Relaxed structures from a DFT study of the aqueous cleavage of the Si-Si bond of SiH(SiH3)2-SiH3 (a cluster model of silicon) by water (helped by ethylenediamine); 3 further explicit waters

They can include metastable forms and fragments. Learned potentials proposed many of the starting structures.

The reactants' complex (2 C, 26 H, 2 N, 4 O and 4 Si atoms, singlet), relaxed in B3LYP-D4 in a continuum of water:
38
pbc="F F F"
Si -1.363 1.72 2.261
Si 0.582 0.514 1.747
Si 0.84 -1.247 3.272
Si 2.438 1.945 1.798
O 0.339 -3.012 -0.019
N 0.089 1.265 -2.158
C -0.587 0.004 -2.488
C -2.113 0.058 -2.521
N -2.688 0.283 -1.185
O -2.099 -1.857 0.404
O 2.83 -1.756 -0.381
O 2.716 0.66 -1.786
H -2.532 0.809 2.395
H -1.665 2.707 1.19
H -1.195 2.455 3.542
H 0.437 -0.041 0.382
H 0.979 -0.7 4.648
H -0.349 -2.14 3.247
H 2.048 -2.057 2.968
H 2.29 3.035 0.797
H 3.697 1.208 1.513
H 2.556 2.565 3.145
H -0.532 -2.56 0.126
H 0.175 -3.645 -0.733
H -0.122 1.98 -2.858
H -2.3 -1.023 -0.135
H -0.264 -0.758 -1.761
H -0.227 -0.322 -3.476
H -2.487 -0.911 -2.891
H -2.434 0.83 -3.247
H -2.419 1.204 -0.83
H -3.708 0.305 -1.246
H -2.228 -1.605 1.33
H 3.112 0.546 -2.662
H 2.738 -0.913 -0.881
H 1.92 -2.11 -0.284
H 1.756 0.928 -1.964
H -0.229 1.637 -1.26

The products' complex (2 C, 26 H, 2 N, 4 O and 4 Si atoms, singlet), relaxed in B3LYP-D4 in a continuum of water:
38
pbc="F F F"
Si 0.787 0.492 -3.623
Si 0.995 1.373 -1.438
Si -0.965 2.648 -1.1
Si 1.175 3.145 2.518
O 0.903 -3.353 1.327
N -1.786 -1.705 -1.088
C -2.38 -1.839 0.247
C -1.919 -0.766 1.221
N -0.454 -0.786 1.483
O 0.921 -2.292 -1.181
O 3.053 0.178 1.597
O 1.238 0.232 -0.321
H -0.432 -0.352 -3.773
H 0.679 1.593 -4.625
H 1.953 -0.349 -4.02
H 2.119 2.365 -1.512
H -1.056 3.244 0.264
H -1.045 3.77 -2.08
H -2.189 1.817 -1.286
H 0.275 1.97 2.584
H 0.382 4.38 2.739
H 1.829 3.211 1.191
H 0.349 -4.147 1.327
H 0.962 -3.078 0.372
H -0.094 -1.751 1.626
H -1.978 -0.777 -1.472
H -3.483 -1.782 0.225
H -2.119 -2.833 0.647
H -2.434 -0.916 2.18
H -2.175 0.238 0.853
H -0.238 -0.248 2.33
H 0.136 -0.353 0.699
H 1.223 -1.385 -0.909
H -0.07 -2.143 -1.207
H 3.472 -0.689 1.504
H 2.388 0.22 0.848
H 2.209 3.036 3.577
H -2.23 -2.369 -1.726

An intermediate (2 C, 26 H, 2 N, 4 O and 4 Si atoms, singlet), relaxed in B3LYP-D4 in a continuum of water:
38
pbc="F F F"
Si 0.609 1.764 -3.762
Si -0.587 0.783 -2.001
Si -1.009 -1.52 -2.03
Si -1.907 2.149 -0.63
O 0.878 0.618 -0.821
N 0.563 -0.96 1.412
C 0.986 -0.307 2.678
C 0.198 0.963 2.967
N -1.214 0.689 3.274
O -2.361 -1.181 1.634
O 2.449 -2.917 0.466
O 2.835 -1.076 -1.529
H 0.607 0.856 -4.949
H -0.06 3.023 -4.208
H 2.041 2.116 -3.514
H -1.843 0.85 -3.017
H -0.828 -2.043 -3.417
H -2.441 -1.759 -1.682
H -0.21 -2.415 -1.14
H -1.286 2.69 0.617
H -2.41 3.33 -1.394
H -3.12 1.394 -0.191
H 0.664 -0.303 0.59
H 1.28 1.469 -0.582
H -0.428 -1.26 1.441
H 1.157 -1.786 1.194
H 2.053 -0.065 2.581
H 0.873 -1.036 3.494
H 0.71 1.49 3.792
H 0.238 1.625 2.088
H -1.739 1.565 3.301
H -1.295 0.28 4.209
H -2.042 -0.427 2.221
H -2.771 -0.754 0.867
H 2.038 -3.714 0.099
H 2.617 -2.332 -0.316
H 2.114 -0.419 -1.314
H 2.641 -1.38 -2.429

An intermediate (2 C, 26 H, 2 N, 4 O and 4 Si atoms, singlet), relaxed in B3LYP-D4 in a continuum of water:
38
pbc="F F F"
Si 1.597 -0.541 -4.102
Si 1.568 -1.339 -1.882
Si 3.642 -0.769 -0.908
Si -1.825 -1.633 3.749
O -2.132 -1.599 -1.307
N 0.059 1.93 -0.686
C 0.777 2.15 0.598
C 0.184 1.322 1.725
N 0.435 -0.137 1.583
O -3.102 -0.214 0.844
O -2.674 2.309 -0.093
O 0.321 -0.72 -1.046
H 1.706 0.946 -4.12
H 2.752 -1.082 -4.873
H 0.354 -0.899 -4.844
H 1.524 -2.836 -1.955
H 3.714 -1.175 0.526
H 4.781 -1.415 -1.619
H 3.864 0.705 -0.953
H -0.8 -1.803 4.867
H -2.303 -3.08 3.708
H -2.954 -1.08 4.614
H -2.114 -2.559 -1.179
H -1.171 -1.304 -1.238
H -0.96 2.15 -0.584
H 0.145 0.909 -0.987
H 1.84 1.916 0.443
H 0.692 3.213 0.861
H -0.904 1.463 1.777
H 0.613 1.653 2.679
H 1.376 -0.389 1.907
H -0.268 -0.67 2.169
H -2.778 -0.776 0.096
H -2.59 -0.521 1.63
H -2.858 1.405 0.276
H -3.309 2.422 -0.816
H 0.447 2.52 -1.429
H 0.35 -0.472 0.572
